Relaxed structures from a DFT study of Si at the Σ5 (001) twist grain boundary in bcc Mo

They can include metastable forms and reference structures, such as a clean host or a free molecule. Learned potentials proposed many of the starting structures, and made any amorphous part.

A slab (164 Mo and 1 Si atoms), relaxed in r2SCAN with the first 32 atoms held:
165
Lattice="9.9636 0 0 0 9.9636 0 0 0 38.3" pbc="T T F"
Mo 6.091 0.108 15.738
Mo 8.925 0.887 15.743
Mo 5.013 2.987 15.703
Mo 1.109 5.09 15.738
Mo 3.943 5.869 15.743
Mo 0.031 7.969 15.703
Mo 1.841 2.189 15.95
Mo 8.189 3.787 15.952
Mo 6.823 7.171 15.95
Mo 3.207 8.769 15.952
Mo 3.747 1.057 17.239
Mo 6.282 4.921 17.241
Mo 8.729 6.039 17.239
Mo 1.3 9.903 17.241
Mo 6.525 2.136 17.725
Mo 3.495 3.86 17.706
Mo 1.543 7.118 17.725
Mo 8.477 8.842 17.706
Mo 9.441 1.721 18.032
Mo 0.591 4.265 18.031
Mo 4.458 6.703 18.032
Mo 5.572 9.247 18.031
Mo 1.653 2.368 19.405
Mo 8.374 3.621 19.4
Mo 6.635 7.35 19.405
Mo 3.392 8.603 19.4
Mo 7.506 0.505 19.589
Mo 4.61 1.551 19.585
Mo 5.417 4.436 19.588
Mo 2.524 5.487 19.589
Mo 9.592 6.533 19.585
Mo 0.435 9.418 19.588
Si 3.986 0.932 5.317
Mo 6.023 0.013 6.489
Mo 8.926 0.8 6.524
Mo 2.041 2.048 6.487
Mo 5.018 2.936 6.491
Mo 8.065 4.205 6.511
Mo 0.923 4.779 6.503
Mo 4.113 6.202 6.508
Mo 6.862 6.8 6.521
Mo 0.204 8.159 6.499
Mo 2.964 8.858 6.46
Mo 7.002 1.976 7.901
Mo 0.008 2.983 7.931
Mo 3.026 3.971 7.901
Mo 9.006 5.992 7.927
Mo 2.016 6.959 7.932
Mo 8.014 8.953 7.943
Mo 1.037 0.025 7.955
Mo 4.027 1.003 7.968
Mo 6.005 4.97 7.963
Mo 5.021 7.988 7.96
Mo 6.025 0 9.55
Mo 8.991 0.992 9.547
Mo 5.019 2.993 9.543
Mo 8.004 3.978 9.541
Mo 1.027 4.979 9.526
Mo 4.009 5.969 9.535
Mo 0.04 7.97 9.534
Mo 3.019 8.962 9.546
Mo 2.018 2.008 9.557
Mo 7.011 6.965 9.559
Mo 1.031 0.001 11.107
Mo 4.015 1.001 11.106
Mo 7.005 1.994 11.089
Mo 0.032 2.987 11.094
Mo 3.026 3.983 11.086
Mo 6.015 4.98 11.11
Mo 9.002 5.979 11.102
Mo 2.024 6.974 11.098
Mo 5.015 7.97 11.102
Mo 8.008 8.962 11.097
Mo 6.011 0.01 12.677
Mo 9.003 0.984 12.678
Mo 2.015 1.999 12.724
Mo 5.013 2.987 12.667
Mo 8.015 3.982 12.718
Mo 1.028 4.99 12.669
Mo 4.021 5.969 12.674
Mo 6.999 6.977 12.723
Mo 0.037 7.972 12.664
Mo 3.033 8.961 12.721
Mo 7.005 2.014 14.228
Mo 0.033 2.989 14.223
Mo 3.025 3.965 14.226
Mo 2.024 6.995 14.231
Mo 5.016 7.972 14.224
Mo 8.008 8.947 14.228
Mo 1.071 0.008 14.26
Mo 3.978 0.988 14.26
Mo 6.054 4.992 14.26
Mo 8.961 5.966 14.256
Mo 2.522 0.504 21.051
Mo 9.501 1.537 21.054
Mo 6.526 2.494 21.066
Mo 3.499 3.496 21.064
Mo 0.528 4.455 21.055
Mo 7.504 5.486 21.051
Mo 4.519 6.518 21.055
Mo 1.544 7.476 21.066
Mo 8.481 8.478 21.064
Mo 5.51 9.437 21.054
Mo 1.528 2.488 22.621
Mo 8.499 3.503 22.622
Mo 6.51 7.47 22.621
Mo 3.518 8.485 22.622
Mo 7.503 0.505 22.658
Mo 4.517 1.502 22.659
Mo 5.509 4.49 22.658
Mo 2.522 5.487 22.658
Mo 9.499 6.484 22.658
Mo 0.527 9.472 22.658
Mo 2.521 0.504 24.197
Mo 9.496 1.507 24.197
Mo 6.511 2.499 24.196
Mo 3.518 3.492 24.203
Mo 0.531 4.49 24.196
Mo 7.503 5.485 24.197
Mo 4.514 6.489 24.197
Mo 1.529 7.48 24.196
Mo 8.499 8.474 24.203
Mo 5.513 9.472 24.196
Mo 7.501 0.509 25.804
Mo 4.522 1.504 25.803
Mo 1.528 2.498 25.782
Mo 8.497 3.493 25.796
Mo 5.511 4.49 25.802
Mo 2.52 5.491 25.804
Mo 9.504 6.486 25.803
Mo 6.51 7.48 25.782
Mo 3.515 8.475 25.796
Mo 0.529 9.471 25.803
Mo 2.521 0.496 27.345
Mo 9.487 1.503 27.342
Mo 6.509 2.499 27.317
Mo 3.529 3.494 27.345
Mo 0.53 4.502 27.341
Mo 7.503 5.478 27.345
Mo 4.505 6.485 27.342
Mo 1.527 7.481 27.317
Mo 8.511 8.476 27.345
Mo 5.512 9.484 27.341
Mo 1.526 2.498 28.899
Mo 6.508 7.48 28.899
Mo 7.484 0.516 28.982
Mo 4.525 1.524 28.984
Mo 8.492 3.477 28.983
Mo 5.531 4.483 28.982
Mo 2.502 5.497 28.982
Mo 9.506 6.505 28.984
Mo 3.51 8.459 28.983
Mo 0.549 9.465 28.982
Mo 6.509 2.502 30.324
Mo 1.528 7.484 30.324
Mo 2.535 0.637 30.422
Mo 9.626 1.49 30.421
Mo 3.388 3.511 30.424
Mo 0.515 4.363 30.42
Mo 7.517 5.619 30.422
Mo 4.644 6.471 30.421
Mo 8.37 8.492 30.424
Mo 5.497 9.345 30.42
Mo 1.525 2.502 31.806
Mo 6.507 7.484 31.806

A slab (163 Mo and 1 Si atoms), relaxed in r2SCAN with the first 32 atoms held:
164
Lattice="9.9636 0 0 0 9.9636 0 0 0 38.3" pbc="T T F"
Mo 6.091 0.108 15.738
Mo 8.925 0.887 15.743
Mo 5.013 2.987 15.703
Mo 1.109 5.09 15.738
Mo 3.943 5.869 15.743
Mo 0.031 7.969 15.703
Mo 1.841 2.189 15.95
Mo 8.189 3.787 15.952
Mo 6.823 7.171 15.95
Mo 3.207 8.769 15.952
Mo 3.747 1.057 17.239
Mo 6.282 4.921 17.241
Mo 8.729 6.039 17.239
Mo 1.3 9.903 17.241
Mo 6.525 2.136 17.725
Mo 3.495 3.86 17.706
Mo 1.543 7.118 17.725
Mo 8.477 8.842 17.706
Mo 9.441 1.721 18.032
Mo 0.591 4.265 18.031
Mo 4.458 6.703 18.032
Mo 5.572 9.247 18.031
Mo 1.653 2.368 19.405
Mo 8.374 3.621 19.4
Mo 6.635 7.35 19.405
Mo 3.392 8.603 19.4
Mo 7.506 0.505 19.589
Mo 4.61 1.551 19.585
Mo 5.417 4.436 19.588
Mo 2.524 5.487 19.589
Mo 9.592 6.533 19.585
Mo 0.435 9.418 19.588
Mo 8.78 1.11 6.5
Mo 2.245 1.884 6.504
Mo 4.793 3.1 6.501
Mo 8.226 3.88 6.505
Mo 0.806 5.091 6.501
Mo 4.242 5.868 6.501
Mo 6.786 7.079 6.504
Mo 0.255 7.859 6.502
Mo 2.803 9.074 6.504
Mo 6.232 9.85 6.5
Mo 1.017 0.008 7.944
Mo 4.032 0.988 7.944
Mo 6.993 2 7.941
Mo 0.048 2.98 7.94
Mo 3.008 3.991 7.943
Mo 6.025 4.974 7.946
Mo 8.987 5.984 7.946
Mo 2.041 6.968 7.943
Mo 5.001 7.979 7.94
Mo 8.019 8.96 7.941
Mo 6.013 0.001 9.538
Mo 8.999 0.994 9.538
Mo 2.028 1.992 9.55
Mo 5.011 2.988 9.534
Mo 8.007 3.983 9.549
Mo 1.025 4.986 9.538
Mo 4.023 5.973 9.538
Mo 7.005 6.976 9.549
Mo 0.037 7.971 9.534
Mo 3.02 8.967 9.55
Mo 4.015 0.996 11.11
Mo 7.005 1.994 11.098
Mo 0.034 2.988 11.098
Mo 3.024 3.982 11.099
Mo 6.017 4.98 11.109
Mo 8.995 5.979 11.109
Mo 2.025 6.977 11.099
Mo 5.015 7.971 11.098
Mo 8.007 8.964 11.098
Mo 1.034 9.962 11.111
Mo 6.012 0.007 12.674
Mo 9 0.988 12.675
Mo 2.017 1.996 12.721
Mo 5.014 2.99 12.665
Mo 8.016 3.981 12.721
Mo 1.026 4.992 12.673
Mo 4.023 5.967 12.673
Mo 6.996 6.978 12.721
Mo 0.034 7.969 12.665
Mo 3.031 8.962 12.721
Mo 7.006 2.013 14.229
Mo 0.033 2.987 14.222
Mo 3.026 3.965 14.23
Mo 2.024 6.994 14.23
Mo 5.016 7.972 14.222
Mo 8.007 8.947 14.229
Mo 1.072 0.006 14.261
Mo 3.977 0.988 14.26
Mo 6.051 4.991 14.26
Mo 8.961 5.968 14.259
Mo 2.522 0.502 21.05
Mo 9.5 1.534 21.056
Mo 6.527 2.493 21.065
Mo 3.5 3.496 21.065
Mo 0.528 4.453 21.052
Mo 7.505 5.485 21.054
Mo 4.518 6.519 21.053
Mo 1.544 7.474 21.071
Mo 8.482 8.476 21.063
Mo 5.509 9.437 21.056
Mo 1.529 2.487 22.622
Mo 8.5 3.503 22.618
Mo 6.51 7.468 22.621
Mo 3.516 8.483 22.621
Mo 7.505 0.505 22.655
Mo 4.519 1.499 22.655
Mo 5.508 4.487 22.654
Mo 2.522 5.486 22.657
Mo 9.503 6.483 22.657
Mo 0.528 9.47 22.657
Mo 2.52 0.501 24.196
Mo 9.496 1.501 24.198
Mo 6.512 2.496 24.194
Mo 3.519 3.493 24.204
Mo 0.532 4.488 24.195
Mo 7.506 5.482 24.199
Mo 4.515 6.488 24.197
Mo 1.529 7.478 24.22
Mo 8.5 8.47 24.202
Mo 5.51 9.47 24.199
Mo 7.51 0.508 25.8
Mo 4.523 1.494 25.799
Mo 1.529 2.495 25.786
Mo 8.497 3.497 25.791
Mo 5.505 4.485 25.799
Mo 2.519 5.487 25.8
Mo 9.505 6.485 25.8
Mo 6.511 7.477 25.785
Mo 3.516 8.469 25.793
Mo 0.532 9.469 25.799
Mo 2.524 0.497 27.336
Mo 9.485 1.506 27.333
Mo 6.509 2.496 27.316
Mo 3.532 3.485 27.337
Mo 0.528 4.495 27.334
Mo 7.498 5.473 27.337
Mo 4.512 6.479 27.335
Mo 8.506 8.474 27.337
Mo 5.519 9.482 27.334
Mo 1.528 7.478 27.384
Mo 1.527 2.494 28.906
Mo 6.508 7.475 28.907
Mo 7.484 0.497 28.989
Mo 4.51 1.519 28.991
Mo 8.508 3.473 28.989
Mo 5.534 4.494 28.99
Mo 2.523 5.443 28.959
Mo 9.458 6.484 28.96
Mo 3.561 8.472 28.959
Mo 0.531 9.511 28.959
Si 1.528 7.478 30.221
Mo 6.513 2.496 30.332
Mo 2.498 0.578 30.423
Mo 9.595 1.546 30.416
Mo 3.422 3.445 30.419
Mo 0.555 4.412 30.421
Mo 7.459 5.581 30.418
Mo 4.592 6.504 30.423
Mo 8.424 8.45 30.426
Mo 5.558 9.373 30.416
Mo 1.527 2.494 31.789
Mo 6.509 7.48 31.79
